Relaxed structures: P63/mmc Re(0001) on P63/mmc Os(0001)

1 cell of Re(0001) on 1 of Os(0001), with [1-210] along [11-20]; the film is strained by −0.8% and −0.8% in the plane and +0.5% along its normal. The learned potential PET-MAD placed the film on the substrate, for up to three pairs of terminations. DFT then relaxed up to 6 Å on each side of the interface, with the rest of the substrate held and the rest of the film rigid, and the same atoms of each slab alone.

The interface (Os6Re6), relaxed in r2SCAN+rVV10:
12
Lattice="2.7285 0 0 -1.3642 2.3629 0 0 0 38.4" pbc="T T F"
Os 0.004 1.578 7.187
Os 1.367 0.789 9.274
Os 0 1.576 11.454
Os 1.348 0.798 13.619
Os -0.004 1.579 15.768
Os 1.361 0.791 17.92
Re -0.005 1.58 20.11
Re 1.363 0.79 22.335
Re -0.01 1.583 24.598
Re 1.361 0.791 26.805
Re -0.004 1.579 29.072
Re 1.361 0.792 31.21

The strained slab of P63/mmc Re(0001) alone (Re6), relaxed in r2SCAN+rVV10:
6
Lattice="2.7285 0 0 -1.3642 2.3629 0 0 0 25.6" pbc="T T F"
Re -0.013 1.587 7.325
Re 1.353 0.798 9.423
Re -0.005 1.583 11.743
Re 1.366 0.791 13.914
Re 0.002 1.579 16.182
Re 1.366 0.791 18.32
